Relaxed structures: Fm-3m NaCl(100) on F-43m BeTe(110)

3 cells of NaCl(100) on 2 of BeTe(110), with [011] along [1-10]; the film is strained by +1.7% and −4.1% in the plane and +0.7% along its normal. The learned potential PET-MAD placed the film on the substrate, for up to three pairs of terminations. DFT then relaxed up to 6 Å on each side of the interface, with the rest of the substrate held and the rest of the film rigid, and the same atoms of each slab alone.

The interface (20 Be, 21 Cl, 21 Na and 20 Te atoms), relaxed in r2SCAN+rVV10:
82
Lattice="3.9915 0 0 0 11.2897 0 0 0 51.2" pbc="T T F"
Te 0.005 1.301 6.59
Te 0.005 6.946 6.59
Be 2.001 2.413 7.231
Be 2.001 8.058 7.231
Be 0.002 0.013 8.671
Be 0.002 5.658 8.671
Te 1.998 4.237 8.754
Te 1.998 9.882 8.754
Te 0.002 1.399 10.718
Be 1.998 2.812 10.744
Te 0.002 7.044 10.718
Be 1.998 8.457 10.744
Be 0 0 12.715
Te 1.996 4.234 12.715
Be 0 5.645 12.715
Te 1.996 9.879 12.715
Te 0 1.411 14.71
Be 1.996 2.822 14.71
Te 0 7.056 14.71
Be 1.996 8.467 14.71
Be 0 0 16.706
Te 1.996 4.234 16.706
Be 0 5.645 16.706
Te 1.996 9.879 16.706
Te 0 1.411 18.702
Be 1.996 2.822 18.702
Te 0 7.056 18.702
Be 1.996 8.467 18.702
Be 3.989 0.026 20.736
Te 1.992 4.205 20.698
Be 3.988 5.615 20.653
Te 1.993 9.903 20.678
Te 3.986 7.093 22.598
Be 1.99 2.79 22.71
Be 1.99 8.496 22.658
Te 3.986 1.388 22.796
Be 3.985 5.33 24.133
Te 1.989 4.222 24.746
Te 1.989 9.736 24.685
Be 3.984 11.112 24.761
Cl 3.982 0.668 26.746
Na 1.982 2.556 27.469
Na 1.977 9.817 27.698
Na 1.979 6.158 27.844
Cl 3.974 8.023 27.915
Cl 3.976 4.294 28.006
Cl 1.976 2.335 30.522
Cl 1.976 9.988 30.519
Na 3.972 4.278 30.65
Na 3.972 8.025 30.61
Na 3.972 0.536 30.695
Cl 1.976 6.167 30.695
Cl 3.971 0.517 33.419
Na 1.976 2.399 33.419
Cl 3.971 4.28 33.419
Na 1.976 6.162 33.419
Cl 3.971 8.043 33.419
Na 1.976 9.925 33.419
Na 3.971 0.517 36.212
Cl 1.976 2.399 36.212
Na 3.971 4.28 36.212
Cl 1.976 6.162 36.212
Na 3.971 8.043 36.212
Cl 1.976 9.925 36.212
Cl 3.971 0.517 39.006
Na 1.976 2.399 39.006
Cl 3.971 4.28 39.006
Na 1.976 6.162 39.006
Cl 3.971 8.043 39.006
Na 1.976 9.925 39.006
Na 3.981 0.523 41.817
Cl 1.978 2.4 41.786
Na 3.981 4.286 41.817
Cl 1.978 6.163 41.786
Na 3.981 8.049 41.817
Cl 1.978 9.926 41.786
Na 1.978 2.399 44.536
Na 1.978 6.162 44.536
Na 1.978 9.925 44.536
Cl 3.973 0.516 44.646
Cl 3.973 4.279 44.646
Cl 3.973 8.042 44.646

The strained slab of Fm-3m NaCl(100) alone (21 Cl and 21 Na atoms), relaxed in r2SCAN+rVV10:
42
Lattice="3.9915 0 0 0 11.2897 0 0 0 30.24" pbc="T T F"
Cl 3.969 0.516 6.698
Cl 3.969 4.279 6.694
Cl 3.969 8.042 6.689
Na 1.973 2.395 6.8
Na 1.973 6.162 6.809
Na 1.972 9.925 6.802
Na 3.967 0.514 9.514
Cl 1.971 2.396 9.544
Na 3.967 4.278 9.503
Cl 1.971 6.16 9.546
Na 3.967 8.043 9.507
Cl 1.971 9.921 9.543
Cl 3.967 0.517 12.323
Na 1.971 2.398 12.323
Cl 3.967 4.28 12.323
Na 1.971 6.162 12.323
Cl 3.967 8.043 12.323
Na 1.971 9.925 12.323
Na 3.967 0.517 15.117
Cl 1.971 2.398 15.117
Na 3.967 4.28 15.117
Cl 1.971 6.162 15.117
Na 3.967 8.043 15.117
Cl 1.971 9.925 15.117
Cl 3.967 0.517 17.911
Na 1.971 2.398 17.911
Cl 3.967 4.28 17.911
Na 1.971 6.162 17.911
Cl 3.967 8.043 17.911
Na 1.971 9.925 17.911
Na 3.976 0.522 20.721
Cl 1.974 2.399 20.691
Na 3.976 4.286 20.721
Cl 1.974 6.163 20.691
Na 3.976 8.049 20.721
Cl 1.974 9.926 20.691
Na 1.973 2.398 23.44
Na 1.973 6.162 23.44
Na 1.973 9.925 23.44
Cl 3.969 0.515 23.551
Cl 3.969 4.279 23.551
Cl 3.969 8.042 23.551
